Relaxed structures: amorphous W57Ta43

A learned potential made each cell by melting and quenching, and DFT then relaxed it at 0 K.

A cell of the glass, with its volume free (Ta42W56), relaxed in r2SCAN:
98
Lattice="11.9493 0 0 0 11.9493 0 0 0 11.9493" pbc="T T T"
W 9.429 10.916 0.121
W 0.137 10.447 0.266
W 2.194 4.976 0.526
W 2.76 9.69 0.517
Ta 10.57 8.27 0.687
W 6.816 11.218 0.66
Ta 6.411 6.623 0.83
W 0.623 2.996 1.144
W 11.031 0.961 1.256
Ta 5.317 9.071 1.337
W 4.27 11.667 1.426
Ta 4.755 4.434 1.462
Ta 9.692 3.551 1.596
Ta 9.104 6.31 1.632
W 3.253 2.248 1.773
Ta 6.29 1.802 2.232
W 3.239 7.118 2.168
Ta 8.191 9.189 2.262
Ta 0.059 5.933 2.43
W 0.963 8.731 2.452
Ta 1.579 11.787 2.503
W 10.814 10.446 2.568
Ta 8.802 0.475 2.723
Ta 7.222 4.559 2.756
Ta 2.47 4.65 3.266
Ta 6.288 10.912 3.383
Ta 3.334 9.885 3.572
W 11.396 3.032 3.726
W 10.163 8.074 3.83
W 4.169 0.662 3.935
W 5.035 5.848 3.976
W 5.328 8.375 4.019
W 2.041 2.19 4.15
W 4.896 3.262 4.211
Ta 9.747 5.252 4.161
Ta 7.599 6.968 4.169
W 11.621 0.448 4.304
W 8.422 2.844 4.292
W 2.192 7.206 4.588
Ta 9.349 10.722 4.835
Ta 0.345 9.679 4.894
Ta 6.771 0.966 5.226
W 0.714 4.745 5.455
W 7.117 4.611 5.71
Ta 2.12 11.626 5.694
W 9.773 1.3 5.832
Ta 7.354 9.102 5.843
W 5.041 10.908 5.909
W 3.605 5.037 5.988
Ta 11.42 6.914 5.951
Ta 0.607 2.202 6.316
W 10.141 3.982 6.417
W 3.807 8.433 6.419
Ta 3.84 1.735 6.562
W 6.091 6.836 6.729
Ta 10.121 9.066 6.971
W 7.853 2.43 7.17
W 11.258 11.649 7.306
Ta 8.976 6.367 7.398
Ta 1.748 6.714 7.385
W 8.133 11.073 7.351
Ta 0.994 9.52 7.529
Ta 5.394 3.886 7.86
Ta 2.359 3.889 8.075
W 3.41 11.097 8.081
Ta 5.92 0.574 8.217
W 5.503 9.506 8.161
W 1.48 0.831 8.471
W 11.032 2.551 8.462
W 4.216 6.37 8.539
W 11.385 5.15 8.707
W 8.008 8.492 8.725
W 8.447 4.218 8.864
Ta 9.033 0.834 9.166
W 3.761 1.786 9.44
Ta 11.428 7.742 9.4
W 2.935 8.554 9.409
W 10.128 10.165 9.567
W 6.612 6.212 9.662
W 6.735 2.502 9.88
W 1.858 5.865 9.949
W 1.262 10.484 9.94
W 7.259 10.9 10.018
Ta 11.488 0.726 10.503
W 1.244 3.184 10.471
W 5.619 8.565 10.55
Ta 4.283 4.221 10.572
Ta 9.161 6.111 10.63
Ta 4.416 11.028 10.585
W 10.242 3.31 10.881
W 3.945 6.805 11.535
W 8.11 8.574 11.477
Ta 2.124 0.705 11.632
W 11.584 5.492 11.618
W 5.156 1.712 11.721
Ta 7.283 4.149 11.827
Ta 8.312 1.453 11.932
Ta 1.247 7.653 11.892

A cell of the glass, with its volume free (Ta44W58), relaxed in r2SCAN:
102
Lattice="12.1112 0 0 0 12.1112 0 0 0 12.1112" pbc="T T T"
W 7.753 7 0.044
Ta 5.97 9.256 0.036
W 0.73 3.499 0.076
W 9.934 4.691 0.141
W 2.911 1.831 0.289
Ta 1.447 10.861 0.437
W 10.646 2.143 0.524
W 2.38 6.198 0.714
W 10.91 11.656 0.799
W 4.919 6.742 0.914
Ta 4.296 11.659 1.082
Ta 11.224 9.072 1.203
Ta 8.634 0.753 1.256
Ta 11.968 6.22 1.391
W 4.52 4.011 1.522
W 6.187 1.806 1.592
W 6.96 4.927 1.698
W 0.979 1.15 1.822
W 8.729 8.998 1.809
Ta 1.936 8.436 2.018
Ta 6.919 10.975 1.999
W 2.009 3.853 2.302
Ta 9.334 6.334 2.252
W 11.451 3.714 2.642
W 6.754 7.658 2.712
Ta 4.657 9.265 2.794
W 8.801 3.314 2.897
W 3.683 1.683 2.978
W 10.707 1.06 3.121
Ta 0.241 10.711 3.333
W 4.125 6.201 3.401
Ta 2.801 11.27 3.468
W 9.706 10.604 3.6
W 1.375 5.978 3.715
W 11.461 7.94 3.657
W 6.092 3.257 3.767
W 5.433 0.007 3.973
W 7.499 5.595 4.236
Ta 8.067 0.86 4.374
W 7.013 10.001 4.469
W 3.445 3.707 4.556
W 10.442 5.356 4.552
Ta 2.138 8.524 4.585
Ta 1.186 1.509 4.686
Ta 8.913 7.971 4.943
W 5.759 7.444 5.141
W 10.499 2.72 5.274
W 11.052 0.072 5.588
W 0.72 4.15 5.553
Ta 4.444 9.819 5.631
W 8.117 3.63 5.85
W 3.68 0.483 5.925
W 11.459 9.4 5.858
W 5.505 4.843 6.047
W 1.594 10.953 5.99
Ta 2.951 5.994 6.106
W 0.166 6.9 6.093
W 8.993 10.573 6.225
Ta 5.833 2.152 6.334
W 6.367 11.664 6.847
W 2.73 2.923 6.969
W 7.865 6.208 6.956
Ta 6.989 8.994 7.103
Ta 8.971 0.923 7.197
W 2.001 8.588 7.193
Ta 10.738 5.138 7.371
Ta 11.847 2.183 7.656
Ta 4.992 7.254 7.795
Ta 9.619 8.282 7.97
Ta 1.829 0.445 8.081
Ta 11.229 11.106 8.107
W 1.263 4.933 8.19
Ta 3.725 10.33 8.162
W 9.098 3.251 8.297
W 4.544 1.22 8.515
W 4.045 4.654 8.522
Ta 6.645 4.282 8.64
Ta 11.983 7.752 8.84
Ta 8.434 10.768 8.949
W 7.135 1.356 9.1
Ta 2.568 7.205 9.404
Ta 7.381 7.818 9.619
W 1.411 10.156 9.572
Ta 5.847 10.426 9.587
W 2.149 2.648 9.688
Ta 9.156 5.612 9.726
Ta 11.054 3.326 10.098
Ta 9.722 0.761 10.232
W 5.015 6.976 10.449
Ta 3.395 11.979 10.499
Ta 0.225 5.627 10.603
W 11.076 10.132 10.632
Ta 0.442 0.707 10.715
Ta 5.094 2.443 10.94
W 8.145 2.915 11.145
Ta 3.296 4.614 11.117
W 6.419 4.888 11.265
W 10.229 7.511 11.335
Ta 6.747 0.079 11.457
Ta 0.923 8.18 11.477
W 3.428 9.01 11.547
W 8.566 9.987 11.509

A cell of the glass, with its volume free (Ta42W56), relaxed in r2SCAN:
98
Lattice="11.9583 0 0 0 11.9583 0 0 0 11.9583" pbc="T T T"
Ta 8.066 10.046 0.1
W 3.723 0.073 0.244
W 10.047 7.629 0.226
W 0.098 2.976 0.336
W 4.511 4.864 0.534
W 9.378 1.479 0.58
Ta 7.186 7.119 0.687
Ta 5.06 9.599 0.832
W 10.906 10.504 0.812
W 11.73 5.574 0.958
W 6.55 0.501 1.312
Ta 7.077 3.61 1.368
W 2.181 9.744 1.479
W 4.307 2.28 1.648
Ta 2.371 6.804 1.785
W 2.256 4.034 1.954
Ta 1.804 0.805 2.123
W 11.756 8.093 2.123
W 10.025 3.743 2.4
Ta 11.016 1.173 2.537
W 8.921 11.291 2.514
Ta 9.213 8.742 2.622
Ta 9.324 6.167 2.657
W 6.726 9.478 2.89
Ta 4.408 11.466 3
W 8.36 1.819 3.212
Ta 4.861 4.652 3.171
W 6.435 6.896 3.21
W 11.704 10.538 3.337
Ta 4.034 8.336 3.42
W 0.428 3.322 3.605
W 0.259 5.862 3.588
W 5.79 2.091 3.726
W 7.63 4.349 4.098
Ta 3.076 2.276 4.239
Ta 1.367 8.325 4.196
W 6.909 11.683 4.275
Ta 2.711 5.457 4.719
W 2.538 10.844 4.687
W 0.478 0.961 4.775
Ta 10.776 7.942 5.15
W 8.701 9.707 5.11
Ta 9.718 0.172 5.228
W 10.096 2.725 5.238
W 10.315 5.234 5.186
W 8.093 7.15 5.37
W 5.512 6.537 5.641
Ta 5.406 9.426 5.565
Ta 7.334 1.965 5.904
Ta 5.05 3.737 5.905
Ta 4.702 0.364 5.979
Ta 0.279 10.513 6.051
Ta 2.899 7.805 6.217
Ta 1.133 3.464 6.349
Ta 8.188 4.532 6.641
W 0.601 6.127 6.83
W 7.412 11.32 6.813
Ta 2.087 0.813 6.906
W 3.458 5.29 7.335
W 11.365 1.114 7.397
Ta 2.842 10.107 7.512
Ta 9.979 10.479 7.643
W 10.813 4.078 7.699
W 9.655 6.964 7.662
W 7.484 8.656 7.705
W 8.912 1.629 8.02
Ta 0.216 8.454 8.04
Ta 6.538 6.183 8.174
W 4.57 7.931 8.311
W 3.553 2.727 8.353
Ta 5.349 10.504 8.38
W 6.015 1.109 8.458
W 6.304 3.564 8.514
W 0.659 10.992 8.952
Ta 1.323 4.33 9.099
W 8.776 4.606 9.229
W 2.151 7.044 9.157
W 3.353 0.324 9.428
W 7.933 11.001 9.382
Ta 0.936 1.715 9.465
Ta 4.047 4.997 9.875
Ta 11.235 6.199 9.929
W 10.518 2.857 10.106
Ta 10.273 9.226 10.052
Ta 10.342 0.125 10.25
W 8.429 7.206 10.203
W 6.218 8.687 10.353
Ta 3.285 9.753 10.433
Ta 7.821 2.087 10.604
W 6.686 5.04 10.868
W 5.861 11.533 10.86
Ta 5.195 2.418 10.999
W 2.601 2.613 11.445
W 1.816 5.455 11.445
W 0.853 8.223 11.447
Ta 4.065 7.342 11.475
Ta 1.083 11.659 11.6
W 9.257 4.739 11.865

A cell of the glass, with its volume free (Ta44W58), relaxed in r2SCAN:
102
Lattice="12.1196 0 0 0 12.1196 0 0 0 12.1196" pbc="T T T"
W 1.553 2.921 0.085
W 9.676 4.537 0.089
Ta 2.989 5.615 0.186
Ta 7.804 11.433 0.305
W 6.841 8.79 0.396
Ta 4.913 10.777 0.404
Ta 5.708 6.054 0.637
Ta 11.171 2.535 0.832
Ta 8.493 6.797 0.777
W 2.406 10.15 0.771
W 0.782 0.357 0.871
W 12.024 9.866 1.33
W 11.204 7.277 1.369
W 3.34 0.935 1.526
Ta 8.366 2.039 1.575
W 1.871 7.618 1.691
Ta 5.46 3.119 1.874
W 9.132 9.471 1.929
W 4.522 8.298 2.189
W 6.019 0.511 2.307
Ta 0.974 5.045 2.396
W 10.853 0.127 2.487
W 2.999 3.46 2.521
W 7.644 4.656 2.524
W 10.386 4.781 2.556
W 4.111 5.791 2.749
W 6.607 10.113 2.733
W 4.088 10.754 3.049
W 7.02 7.42 3.063
Ta 0.717 2.141 3.408
Ta 1.416 11.307 3.403
W 8.505 12.048 3.432
W 9.584 7.11 3.564
W 10.939 9.761 3.839
W 0.269 7.602 3.878
W 3.902 1.288 4.079
Ta 7.016 2.262 4.178
Ta 9.905 2.55 4.203
W 2.832 8.315 4.414
W 2.394 5.666 4.706
W 8.396 9.725 4.714
Ta 4.982 3.903 5.028
Ta 11.607 4.915 5.002
W 11.187 0.075 5.054
Ta 8.298 5.026 5.052
Ta 5.312 6.566 5.076
Ta 5.488 9.184 5.241
Ta 6.256 11.825 5.23
W 3.356 11.013 5.537
W 2.349 3.191 5.552
W 1.565 0.718 5.88
Ta 0.633 9.94 5.924
W 10.683 7.476 6.032
W 7.774 7.58 5.998
Ta 8.877 0.336 6.369
W 11.757 2.428 6.413
W 1.069 7.162 6.58
W 4.308 1.24 6.716
Ta 7.442 2.87 6.784
W 10.029 9.919 6.816
W 3.684 5.997 7.083
Ta 9.987 4.67 7.213
Ta 3.03 8.838 7.176
Ta 1.138 4.534 7.429
W 7.478 10.052 7.404
Ta 6.613 5.429 7.539
W 4.924 10.709 7.684
W 11.668 12.065 7.805
Ta 4.156 3.542 8.064
Ta 9.027 7.21 8.246
Ta 2.169 11.505 8.152
W 7.023 0.434 8.393
Ta 9.768 2.093 8.396
Ta 5.504 7.969 8.393
Ta 0.03 9.015 8.633
W 1.885 2.102 8.883
Ta 11.831 6.184 8.858
Ta 2.569 7.062 9.293
W 4.576 0.749 9.369
Ta 6.495 2.894 9.414
Ta 9.609 11.464 9.424
Ta 8.601 4.681 9.619
W 8.372 9.181 9.791
W 2.156 4.54 9.88
W 4.95 5.426 9.911
W 11.384 3.689 9.993
Ta 3.164 9.831 9.984
Ta 6.116 10.378 10.12
W 11.97 1.163 10.266
W 7.031 7.042 10.424
W 0.429 10.779 10.704
Ta 10.229 6.897 10.758
Ta 8.89 1.915 10.956
Ta 2.665 0.436 11.067
Ta 4.135 3.068 11.26
Ta 0.899 8.095 11.277
W 4.383 8.032 11.353
W 10.222 9.396 11.597
W 6.014 1.206 11.727
W 7.078 3.942 11.854
W 0.207 5.254 11.924
W 10.372 11.925 12.115

A cell of the glass, with its volume free (Ta42W56), relaxed in r2SCAN:
98
Lattice="11.9466 0 0 0 11.9466 0 0 0 11.9466" pbc="T T T"
Ta 5.031 8.13 -0.001
W 11.488 1.647 0.194
Ta 3.951 3.267 0.208
Ta 0.267 6.492 0.246
Ta 9.774 8.117 0.307
Ta 6.779 0.596 0.405
W 8.445 5.317 0.424
W 9.071 2.542 0.872
Ta 3.858 0.625 1.09
W 0.374 9.125 1.333
W 3.221 9.918 1.412
W 6.274 3.222 1.685
Ta 11.267 4.335 1.716
W 2.672 7.369 1.682
W 7.136 7.478 1.669
W 1.602 2.244 1.762
W 2.182 4.871 1.839
W 4.89 5.594 2.016
Ta 8.541 9.85 2.111
W 5.873 10.413 2.053
Ta 10.366 11.862 2.289
W 9.545 6.8 2.711
Ta 1.027 11.651 2.682
W 8.083 1.194 2.753
W 8.428 4.148 2.969
W 3.737 2.906 3.215
Ta 11.17 2.175 3.333
Ta 4.882 8.222 3.315
W 5.757 0.868 3.402
Ta 0.386 6.638 3.392
W 1.866 9.083 3.609
W 10.679 9.241 3.616
Ta 3.449 11.444 3.667
W 1.208 3.982 4.196
Ta 3.545 5.926 4.42
Ta 6.94 6.122 4.441
Ta 7.679 8.616 4.516
Ta 6.03 3.516 4.644
W 10.486 4.645 4.563
Ta 8.443 11.237 4.674
W 1.742 1.538 5.101
Ta 9.052 1.986 5.092
Ta 5.482 10.469 5.151
Ta 11.444 11.691 5.195
W 9.979 6.968 5.388
W 4.412 1.208 5.63
Ta 0.334 8.701 5.652
W 3.162 8.343 5.754
Ta 3.474 3.764 6.152
W 8.162 4.361 6.239
W 7.01 0.895 6.298
Ta 11.332 2.716 6.309
Ta 0.817 5.875 6.28
W 9.748 9.48 6.302
Ta 2.424 10.892 6.382
W 5.582 7.943 6.469
W 5.704 5.33 6.899
W 7.421 10.204 7.071
Ta 9.677 0.218 7.562
W 0.708 0.793 7.65
Ta 8.027 7.275 7.552
W 3.271 6.214 7.652
Ta 5.867 2.634 7.823
W 1.433 3.581 7.821
Ta 10.286 4.998 7.781
W 11.808 10.275 7.814
W 3.203 1.56 7.886
W 10.956 7.67 7.869
Ta 4.984 11.447 7.88
W 1.615 8.296 8.113
W 8.682 2.638 8.326
W 3.938 8.869 8.8
W 7.521 4.935 9.136
W 7.11 0.257 9.244
Ta 11.341 2.542 9.236
W 5.386 6.714 9.212
Ta 3.962 4.042 9.336
W 6.354 9.367 9.316
Ta 2.303 11.001 9.326
Ta 0.656 5.884 9.379
Ta 9.237 9.657 9.367
W 11.539 11.802 9.929
W 9.943 6.576 10.019
W 4.729 1.253 10.202
Ta 11.841 8.903 10.353
W 9.179 0.998 10.497
Ta 1.985 1.647 10.453
Ta 7.562 7.413 10.689
Ta 6.997 2.93 10.771
W 9.986 4.013 10.817
W 2.402 8.613 11.047
W 4.718 10.76 11.041
W 1.067 3.951 11.329
Ta 3.156 5.928 11.286
W 5.863 5.391 11.579
W 7.457 9.984 11.631
W 10.184 10.796 11.857
W 1.348 11.254 11.922

A cell of the glass, with its volume free (Ta44W58), relaxed in r2SCAN:
102
Lattice="12.1064 0 0 0 12.1064 0 0 0 12.1064" pbc="T T T"
Ta 3.058 0.313 0.014
W 4.626 10.21 0.032
W 10.529 0.703 0.166
W 2.155 8.882 0.244
Ta 9.548 6.306 0.257
W 12.093 6.914 0.37
Ta 10.577 3.499 0.756
W 7.437 8.701 0.757
Ta 4.647 7.64 0.956
Ta 0.68 11.453 1.004
W 8.105 1.776 1.133
W 9.786 10.463 1.117
W 3.373 2.582 1.467
W 1.207 4.404 1.523
W 6.874 6.158 1.537
W 6.069 3.48 1.714
Ta 5.484 0.628 1.781
Ta 12.094 9.026 2.132
Ta 0.501 1.781 2.294
W 3.917 5.058 2.308
W 2.011 7.219 2.298
W 9.483 8.078 2.352
W 5.64 9.918 2.469
W 8.813 4.448 2.594
Ta 2.941 10.155 2.618
W 11.283 5.915 2.714
W 10.185 0.73 2.754
Ta 7.873 11.348 2.872
W 2.805 0.713 3.276
W 7.057 8.135 3.542
W 7.477 1.954 3.729
W 0.185 11.264 3.712
Ta 4.389 7.137 3.801
W 4.96 2.634 3.98
Ta 2.287 3.216 4.027
Ta 11.539 3.486 4.042
W 6.601 4.983 4.053
Ta 9.774 9.906 4.302
W 1.664 5.874 4.428
Ta 5.173 11.947 4.415
W 11.578 7.942 4.515
Ta 8.887 6.68 4.782
W 1.99 8.642 4.777
W 4.567 9.309 5.211
W 8.887 3.492 5.254
W 2.542 11.243 5.329
Ta 9.981 0.677 5.386
W 0.792 1.276 5.583
Ta 4.235 4.712 5.566
W 11.113 5.479 5.715
Ta 7.185 9.967 5.736
W 6.316 6.952 5.924
W 7.044 0.807 6.074
Ta 12.065 10.347 6.172
Ta 3.596 1.785 6.335
W 6.533 3.449 6.538
Ta 1.565 4.267 6.542
Ta 3.466 7.007 6.718
Ta 11.061 3.015 6.944
W 10.311 7.925 6.932
Ta 0.776 7.392 7.053
Ta 4.749 11.44 7.111
Ta 9.422 10.594 7.337
Ta 8.615 5.358 7.459
W 2.603 9.445 7.565
W 11.375 0.476 7.796
Ta 5.396 8.881 7.804
Ta 8.731 1.848 7.904
W 1.875 11.915 7.858
W 7.957 8.172 7.986
W 11.648 5.251 8.333
Ta 5.655 6.051 8.372
W 4.315 3.542 8.512
W 5.988 1.408 8.555
W 1.292 2.593 8.649
W 11.847 9.887 8.737
W 7.233 11.098 8.759
Ta 2.558 5.464 9.038
W 6.961 3.822 9.293
W 3.351 1.172 9.52
Ta 10.476 7.229 9.62
W 4.702 10.983 9.721
Ta 10.959 2.31 9.875
W 1.099 7.631 9.927
Ta 9.77 11.679 9.943
W 9.548 4.484 10.009
Ta 3.729 7.969 10.041
W 2.161 10.34 10.22
W 0.454 0.098 10.258
Ta 7.699 6.442 10.328
Ta 6.242 8.739 10.422
W 8.86 9.208 10.537
W 8.353 1.772 10.653
Ta 0.24 4.788 10.844
Ta 3.011 3.576 11.097
Ta 5.125 5.309 11.141
Ta 5.56 2.065 11.309
Ta 11.532 9.521 11.368
W 0.954 2.179 11.761
Ta 7.314 11.327 11.836
W 7.736 4.11 11.936
W 2.553 6.133 11.9
